Relaxed structures: Fm-3m MnS(100) on I-42d AgAlTe2(110)

4 cells of MnS(100) on 2 of AgAlTe2(110), with [011] along [1-11]; the film is strained by +3.6% and −1.8% in the plane and −0.3% along its normal. The learned potential PET-MAD placed the film on the substrate, for up to three pairs of terminations. DFT then relaxed up to 6 Å on each side of the interface, with the rest of the substrate held and the rest of the film rigid, and the same atoms of each slab alone.

The interface (18 Ag, 18 Al, 56 Mn, 56 S and 36 Te atoms), relaxed in r2SCAN+rVV10:
184
Lattice="7.5008 0 0 3.2092 14.3747 0 0 0 50.4" pbc="T T F"
Te 7.702 2.845 6.562
Te 5.556 10.032 6.562
Te 2.62 6.29 7.209
Te 7.975 13.478 7.209
Ag 7.16 0.499 7.83
Al 2.142 3.804 7.823
Ag 5.014 7.686 7.83
Al 7.497 10.992 7.823
Ag 6.844 3.458 9.111
Ag 4.699 10.646 9.111
Te 3.977 2.705 9.299
Te 9.332 9.892 9.299
Al 3.734 0.082 9.387
Al 9.089 7.269 9.387
Te 6.652 6.293 9.534
Te 4.506 13.481 9.534
Te 2.865 6.362 11.523
Te 8.22 13.549 11.523
Al 0 0 11.614
Ag 2.677 3.594 11.614
Al 5.355 7.187 11.614
Ag 8.033 10.781 11.614
Te 7.579 2.622 11.704
Te 5.434 9.81 11.704
Te 6.507 6.216 13.763
Te 4.361 13.403 13.763
Ag 3.75 0 13.854
Te 3.938 2.768 13.945
Al 6.428 3.594 13.854
Ag 1.605 7.187 13.854
Te 9.293 9.956 13.945
Al 4.282 10.781 13.854
Te 7.688 2.768 16.004
Te 5.542 9.956 16.004
Ag 0 0 16.095
Al 2.677 3.594 16.095
Ag 5.355 7.187 16.095
Al 8.033 10.781 16.095
Te 2.756 6.216 16.186
Te 8.111 13.403 16.186
Te 3.829 2.622 18.245
Te 9.184 9.81 18.245
Al 3.75 0 18.336
Ag 6.428 3.594 18.336
Al 1.605 7.187 18.336
Ag 4.282 10.781 18.336
Te 6.615 6.362 18.427
Te 4.469 13.549 18.427
Te 2.903 6.211 20.387
Ag 7.963 10.861 20.511
Te 8.219 13.62 20.531
Al 0.025 0.035 20.568
Al 5.346 7.136 20.576
Te 7.594 2.656 20.711
Te 5.403 9.766 20.657
Ag 2.791 3.394 20.8
Ag 1.611 6.948 22.641
Te 4.489 13.373 22.63
Te 6.433 6.206 22.763
Te 9.255 9.806 22.754
Al 4.203 10.772 22.762
Al 6.507 3.563 22.95
Ag 3.908 0.032 23.005
Te 4.001 2.809 23.259
Al 7.687 11.042 24.359
Ag 7.16 0.085 24.525
Ag 4.64 7.315 24.529
Te 5.377 9.998 24.977
Te 7.803 2.713 25.061
Al 2.678 3.926 25.321
Te 2.191 6.433 25.258
Te 8.096 13.296 25.378
S 3.356 3.842 27.562
Mn 8.606 6.072 28.159
S 6.74 7.754 28.191
S 2.877 11.276 28.234
S 3.199 0.488 28.278
S 7.025 0.511 28.254
Mn 5.161 2.195 28.319
Mn 1.332 2.264 28.311
S 6.95 4.175 28.28
Mn 4.984 5.872 28.32
S 6.635 11.265 28.328
Mn 8.415 13.051 28.285
S 3.064 7.706 28.367
Mn 4.801 9.518 28.368
Mn 4.715 13.01 28.427
Mn 8.59 9.473 28.46
Mn 3.297 0.531 30.781
Mn 7.034 0.546 30.779
S 1.373 2.371 30.826
S 5.059 2.375 30.818
Mn 6.922 4.15 30.777
S 4.935 5.882 30.813
S 8.759 5.903 30.79
Mn 3.021 7.728 30.837
Mn 6.759 7.733 30.779
Mn 2.879 11.333 30.794
Mn 6.631 11.33 30.831
S 4.844 9.518 30.889
S 8.574 9.511 30.903
S 4.672 13.121 30.894
S 8.448 13.127 30.856
Mn 3.138 4.138 30.971
S 3.295 0.544 33.408
S 7.045 0.544 33.408
Mn 1.352 2.341 33.408
Mn 5.102 2.341 33.408
S 3.159 4.137 33.408
S 6.91 4.137 33.408
Mn 4.967 5.934 33.408
Mn 8.717 5.934 33.408
S 3.024 7.731 33.408
S 6.775 7.731 33.408
Mn 4.832 9.528 33.408
Mn 8.582 9.528 33.408
S 2.889 11.325 33.408
S 6.639 11.325 33.408
Mn 4.696 13.122 33.408
Mn 8.447 13.122 33.408
Mn 3.294 0.559 35.972
Mn 7.045 0.559 35.972
S 1.351 2.356 35.972
S 5.102 2.356 35.972
Mn 3.159 4.153 35.972
Mn 6.909 4.153 35.972
S 4.966 5.95 35.972
S 8.717 5.95 35.972
Mn 3.024 7.747 35.972
Mn 6.774 7.747 35.972
S 4.831 9.543 35.972
S 8.582 9.543 35.972
Mn 2.888 11.34 35.972
Mn 6.639 11.34 35.972
S 4.696 13.137 35.972
S 8.446 13.137 35.972
S 3.294 0.575 38.537
S 7.044 0.575 38.537
Mn 1.351 2.371 38.537
Mn 5.101 2.371 38.537
S 3.158 4.168 38.537
S 6.909 4.168 38.537
Mn 4.966 5.965 38.537
Mn 8.716 5.965 38.537
S 3.023 7.762 38.537
S 6.773 7.762 38.537
Mn 4.83 9.559 38.537
Mn 8.581 9.559 38.537
S 2.888 11.356 38.537
S 6.638 11.356 38.537
Mn 4.695 13.152 38.537
Mn 8.446 13.152 38.537
S 1.351 2.366 41.097
S 5.101 2.366 41.097
S 4.966 5.96 41.098
S 8.716 5.96 41.098
S 4.831 9.554 41.097
S 8.581 9.554 41.097
S 4.695 13.147 41.098
S 8.446 13.147 41.098
Mn 3.291 0.572 41.177
Mn 7.041 0.572 41.177
Mn 3.156 4.166 41.177
Mn 6.907 4.166 41.177
Mn 3.021 7.759 41.177
Mn 6.771 7.759 41.177
Mn 2.886 11.353 41.177
Mn 6.636 11.353 41.177
Mn 1.347 2.369 43.601
Mn 5.098 2.369 43.601
Mn 4.963 5.963 43.601
Mn 8.714 5.963 43.601
Mn 4.827 9.556 43.601
Mn 8.578 9.556 43.601
Mn 4.693 13.15 43.601
Mn 8.443 13.15 43.601
S 3.293 0.569 43.785
S 7.043 0.569 43.785
S 3.157 4.163 43.785
S 6.907 4.163 43.785
S 3.022 7.756 43.785
S 6.773 7.756 43.785
S 2.886 11.35 43.785
S 6.637 11.35 43.785

The strained slab of Fm-3m MnS(100) alone (56 Mn and 56 S atoms), relaxed in r2SCAN+rVV10:
112
Lattice="7.5008 0 0 3.2092 14.3747 0 0 0 28.8" pbc="T T F"
S 3.283 0.505 6.623
S 7.033 0.505 6.622
S 3.147 4.099 6.623
S 6.897 4.099 6.622
S 3.012 7.693 6.623
S 6.762 7.693 6.623
S 2.877 11.287 6.622
S 6.627 11.287 6.622
Mn 1.347 2.271 6.82
Mn 5.098 2.27 6.821
Mn 4.963 5.864 6.82
Mn 8.714 5.863 6.821
Mn 4.828 9.458 6.821
Mn 8.578 9.458 6.82
Mn 4.693 13.051 6.821
Mn 8.443 13.052 6.821
Mn 3.287 0.548 9.195
Mn 7.037 0.548 9.195
Mn 3.151 4.141 9.195
Mn 6.902 4.142 9.195
Mn 3.016 7.735 9.195
Mn 6.767 7.735 9.194
Mn 2.881 11.329 9.195
Mn 6.631 11.329 9.195
S 1.347 2.33 9.288
S 5.098 2.33 9.288
S 4.962 5.924 9.288
S 8.713 5.924 9.288
S 4.827 9.517 9.288
S 8.578 9.517 9.288
S 4.692 13.111 9.288
S 8.442 13.111 9.288
S 3.291 0.518 11.836
S 7.042 0.518 11.836
Mn 1.348 2.315 11.836
Mn 5.099 2.315 11.836
S 3.156 4.112 11.836
S 6.906 4.112 11.836
Mn 4.963 5.908 11.836
Mn 8.714 5.908 11.836
S 3.021 7.705 11.836
S 6.771 7.705 11.836
Mn 4.828 9.502 11.836
Mn 8.579 9.502 11.836
S 2.885 11.299 11.836
S 6.636 11.299 11.836
Mn 4.693 13.096 11.836
Mn 8.443 13.096 11.836
Mn 3.291 0.533 14.4
Mn 7.041 0.533 14.4
S 1.348 2.33 14.4
S 5.098 2.33 14.4
Mn 3.155 4.127 14.4
Mn 6.906 4.127 14.4
S 4.963 5.924 14.4
S 8.713 5.924 14.4
Mn 3.02 7.721 14.4
Mn 6.771 7.721 14.4
S 4.828 9.518 14.4
S 8.578 9.518 14.4
Mn 2.885 11.314 14.4
Mn 6.635 11.314 14.4
S 4.692 13.111 14.4
S 8.443 13.111 14.4
S 3.29 0.549 16.965
S 7.04 0.549 16.965
Mn 1.347 2.346 16.965
Mn 5.098 2.346 16.965
S 3.155 4.142 16.965
S 6.905 4.142 16.965
Mn 4.962 5.939 16.965
Mn 8.713 5.939 16.965
S 3.019 7.736 16.965
S 6.77 7.736 16.965
Mn 4.827 9.533 16.965
Mn 8.578 9.533 16.965
S 2.884 11.33 16.965
S 6.635 11.33 16.965
Mn 4.692 13.127 16.965
Mn 8.442 13.127 16.965
S 1.347 2.341 19.525
S 5.098 2.341 19.525
S 4.963 5.934 19.526
S 8.713 5.934 19.526
S 4.827 9.528 19.525
S 8.578 9.528 19.525
S 4.692 13.121 19.526
S 8.442 13.121 19.526
Mn 3.288 0.546 19.605
Mn 7.038 0.546 19.605
Mn 3.153 4.14 19.605
Mn 6.903 4.14 19.605
Mn 3.017 7.734 19.605
Mn 6.767 7.734 19.605
Mn 2.882 11.327 19.605
Mn 6.633 11.327 19.605
Mn 1.344 2.343 22.029
Mn 5.094 2.343 22.029
Mn 4.96 5.937 22.029
Mn 8.71 5.937 22.029
Mn 4.824 9.53 22.029
Mn 8.574 9.53 22.029
Mn 4.689 13.124 22.029
Mn 8.44 13.124 22.029
S 3.29 0.543 22.213
S 7.04 0.543 22.213
S 3.154 4.137 22.213
S 6.904 4.137 22.213
S 3.019 7.73 22.213
S 6.769 7.73 22.213
S 2.883 11.325 22.213
S 6.633 11.325 22.213
